Relaxed point defects in CuSi2P3 (Cc)

Each is one defect in a periodic cell, named by the atoms that it adds and removes. Nearby atoms may have rearranged, and its site needn't be the most stable one. Unless it was free, the lattice is the bulk crystal's, which may come from another functional.

Cu in place of one P atom (Cu9P23Si16, charge +1, atomic moments summing to 0.6 μB), loosely relaxed in r2SCAN:
48
Lattice="-5.2982 -5.5518 6.0208 -5.2982 5.5518 6.0208 -7.4673 -5.5518 -6.0646" pbc="T T T"
Cu -8.544 -6.546 -3.074
Si -8.581 -2.802 -3.062
P -9.567 -4.684 -2.349
P -6.409 -2.849 -2.335
Cu -9.477 -4.346 -0.164
Si -12.676 -6.337 0.023
Si -6.471 -2.782 -0.008
Si -9.51 -0.902 -0.031
Si -3.134 -0.94 0.005
Si -9.597 -8.294 0.072
P -7.483 -4.72 0.739
P -4.299 -2.751 0.746
P -10.685 -2.714 0.704
P -7.425 -0.932 0.719
P -1.049 -0.889 0.741
Cu -10.567 -6.377 0.807
Si -7.353 -4.655 3.021
Si -13.806 -4.613 2.966
Si -10.668 -2.789 2.983
Cu -7.457 -0.977 2.968
Si -10.544 0.876 2.977
Si -4.199 0.896 2.996
Si -7.449 2.696 2.97
Si -4.312 -2.79 3.058
Cu -10.637 -6.528 3.233
P -11.686 -4.647 3.625
P -14.908 -6.475 3.711
P -8.484 -6.513 3.712
P -8.498 -2.816 3.711
P -11.724 -0.932 3.723
P -8.468 0.883 3.732
P -5.298 2.746 3.73
P -5.273 -4.661 3.759
P -14.908 -2.784 3.763
P -5.35 -0.907 3.777
Cu -11.665 -4.685 5.888
Cu -5.311 -4.589 6.019
Si -8.517 -2.746 6.011
Si -11.594 -0.978 6.008
Cu -8.597 0.98 5.969
Si -5.395 2.809 6.034
P -15.947 -4.644 6.73
P -9.564 -4.634 6.725
P -12.671 -2.849 6.692
P -6.327 -2.709 6.736
P -9.514 -0.909 6.749
P -6.498 0.968 6.752
Cu -9.56 -0.964 9.005

Cu in place of one P atom (Cu9P23Si16, charge -1, atomic moments summing to 0.6 μB), loosely relaxed in r2SCAN:
48
Lattice="-5.2982 -5.5518 6.0208 -5.2982 5.5518 6.0208 -7.4673 -5.5518 -6.0646" pbc="T T T"
Cu -8.592 -6.402 -2.981
P -9.641 -4.496 -2.281
P -6.417 -2.794 -2.284
Cu -9.429 -4.899 -0.155
Si -9.693 -8.325 0.003
Si -12.742 -6.425 -0.003
Si -12.756 -2.825 -0.012
Si -6.434 -2.681 0.015
Si -9.47 -0.978 0.028
Si -3.102 -0.892 0.036
Cu -10.616 -2.791 0.611
P -4.274 -2.714 0.743
P -7.361 -0.811 0.712
P -10.665 -6.479 0.77
P -7.441 -4.584 0.754
P -1.034 -0.947 0.796
Si -10.634 -2.834 2.874
Si -13.889 -8.23 3.005
Cu -10.691 -6.475 3.029
Si -13.761 -4.584 2.975
Si -4.319 -2.752 3.043
Cu -7.472 -0.912 2.984
Si -10.591 0.911 2.986
Si -4.251 1.003 3.03
Si -7.37 -4.585 3.052
P -14.917 -2.745 3.724
P -11.71 -0.937 3.709
P -5.397 2.818 3.743
P -14.908 -6.368 3.751
P -8.542 -6.427 3.763
P -11.686 -4.594 3.754
P -5.292 -4.596 3.794
P -8.516 -2.759 3.76
P -5.354 -0.865 3.771
P -8.514 0.945 3.755
Cu -11.675 -4.503 6.001
Si -8.528 -2.716 6.048
Si -11.622 -0.91 6.001
Cu -8.606 0.963 6.015
Cu -5.338 -4.614 6.059
P -15.952 -4.684 6.733
P -12.807 -2.717 6.726
P -9.561 -4.593 6.759
P -6.359 -2.738 6.779
P -9.563 -0.905 6.798
P -6.488 0.932 6.758
Si -12.834 -2.764 9.02
Cu -9.576 -0.911 9.053

Cu in place of one Si atom (Cu9P24Si15, charge -3), relaxed in r2SCAN:
48
Lattice="-5.2982 -5.5518 6.0208 -5.2982 5.5518 6.0208 -7.4673 -5.5518 -6.0646" pbc="T T T"
Cu -8.581 -6.48 -3.051
Si -8.597 -2.803 -3.024
P -9.607 -4.618 -2.278
P -6.404 -2.813 -2.3
Si -9.663 -8.316 -0.037
Si -12.75 -6.419 0.029
Cu -9.572 -4.588 -0.01
Si -6.406 -2.749 0.005
Si -9.495 -0.994 0.041
Si -3.027 -0.878 0.034
P -10.629 -6.464 0.713
P -7.438 -4.645 0.723
P -10.66 -2.755 0.725
P -4.237 -2.728 0.716
P -7.39 -0.903 0.725
P -1.014 -0.946 0.752
Si -13.755 -4.668 2.927
Si -10.654 -2.796 2.943
Cu -10.644 -6.516 2.982
Si -7.345 -4.652 3.011
Si -4.304 -2.779 3.023
Cu -7.456 -0.965 2.993
Si -10.553 0.908 2.988
Si -4.224 0.985 3.006
Si -7.438 2.748 2.98
P -8.501 -6.482 3.746
P -11.671 -4.624 3.712
P -14.887 -2.81 3.691
P -8.493 -2.819 3.742
P -11.722 -0.926 3.725
P -8.476 0.927 3.736
P -5.341 2.752 3.739
P -14.903 -6.472 3.762
P -5.265 -4.644 3.758
P -5.328 -0.891 3.779
Cu -11.706 -4.575 5.97
Cu -5.341 -4.612 6.018
Si -8.526 -2.775 6.035
Si -11.591 -0.935 5.999
Cu -8.522 0.946 6.006
Cu -5.322 2.76 6
P -15.967 -4.662 6.728
P -9.587 -4.644 6.739
P -12.79 -2.749 6.704
P -9.519 -0.927 6.737
P -6.354 -2.766 6.763
P -6.38 0.944 6.768
Cu -9.557 -0.968 9.001

Cu in place of one Si atom (Cu9P24Si15, charge -2, atomic moments summing to 0.6 μB), relaxed in r2SCAN:
48
Lattice="-5.2982 -5.5518 6.0208 -5.2982 5.5518 6.0208 -7.4673 -5.5518 -6.0646" pbc="T T T"
Cu -8.571 -6.482 -3.053
Si -8.58 -2.797 -3.031
P -9.598 -4.624 -2.306
P -6.394 -2.816 -2.301
Si -9.654 -8.312 -0.031
Si -12.747 -6.415 0.027
Cu -9.57 -4.608 -0.032
Si -6.413 -2.753 0.005
Si -9.487 -0.99 0.033
Si -3.074 -0.873 0.051
P -10.624 -6.462 0.715
P -7.442 -4.65 0.718
P -10.643 -2.761 0.71
P -4.245 -2.741 0.722
P -7.385 -0.9 0.724
P -1.024 -0.921 0.725
Si -13.75 -4.67 2.925
Si -10.644 -2.814 2.94
Cu -10.641 -6.515 2.983
Si -7.352 -4.655 3.016
Si -4.308 -2.779 3.026
Cu -7.451 -0.966 2.988
Si -10.547 0.907 2.985
Si -4.238 0.991 3.026
Si -7.444 2.748 3
P -11.669 -4.632 3.715
P -14.887 -2.818 3.683
P -8.488 -2.815 3.743
P -11.709 -0.936 3.703
P -8.471 0.915 3.741
P -14.9 -6.474 3.751
P -8.507 -6.482 3.757
P -5.264 -4.654 3.758
P -5.328 -0.893 3.784
P -5.342 2.783 3.767
Cu -11.71 -4.574 5.967
Cu -5.339 -4.61 6.016
Si -8.527 -2.773 6.038
Si -11.604 -0.944 6
Cu -8.524 0.941 6.005
Cu -5.323 2.778 6.038
P -15.959 -4.66 6.721
P -12.786 -2.755 6.718
P -9.528 -0.92 6.735
P -9.606 -4.626 6.758
P -6.35 -2.761 6.756
P -6.383 0.943 6.763
Cu -9.553 -0.965 8.993

Si in place of one Cu atom (Cu7P24Si17, charge +3), loosely relaxed in r2SCAN:
48
Lattice="-5.2982 -5.5518 6.0208 -5.2982 5.5518 6.0208 -7.4673 -5.5518 -6.0646" pbc="T T T"
Cu -8.52 -6.485 -3.062
Si -8.553 -2.832 -2.97
P -9.558 -4.658 -2.281
P -6.388 -2.787 -2.285
Si -9.602 -8.229 -0.055
Si -12.634 -6.418 -0.065
Si -9.473 -0.985 -0.06
Cu -9.568 -4.594 -0.029
Si -6.439 -2.742 0.017
Si -3.172 -0.896 -0.01
P -10.594 -6.438 0.745
P -7.448 -4.64 0.746
P -10.63 -2.767 0.701
P -4.245 -2.771 0.732
P -7.424 -0.898 0.75
P -1.043 -0.935 0.764
Cu -10.666 -6.506 2.984
Si -13.72 -4.639 2.985
Si -7.439 -4.645 3.024
Si -10.688 -2.803 3
Si -4.253 -2.721 3.022
Cu -7.464 -0.96 2.991
Si -4.16 0.925 3.012
Si -7.51 2.743 3.008
Si -10.58 0.916 3.055
P -14.894 -6.472 3.693
P -8.552 -6.488 3.747
P -11.656 -4.642 3.744
P -5.272 -4.645 3.704
P -14.857 -2.786 3.68
P -8.512 -2.781 3.721
P -11.713 -0.927 3.745
P -5.346 -0.887 3.742
P -8.486 0.897 3.73
P -5.323 2.745 3.717
Si -5.313 -4.634 5.947
Cu -11.718 -4.599 5.991
Si -8.593 -2.774 5.998
Si -11.602 -0.934 6.03
Cu -8.528 0.94 5.986
Si -5.297 2.746 5.988
P -15.924 -4.63 6.722
P -12.754 -2.768 6.741
P -9.602 -4.634 6.762
P -6.368 -2.732 6.758
P -9.517 -0.917 6.785
P -6.413 0.914 6.767
Cu -9.558 -0.972 9.041
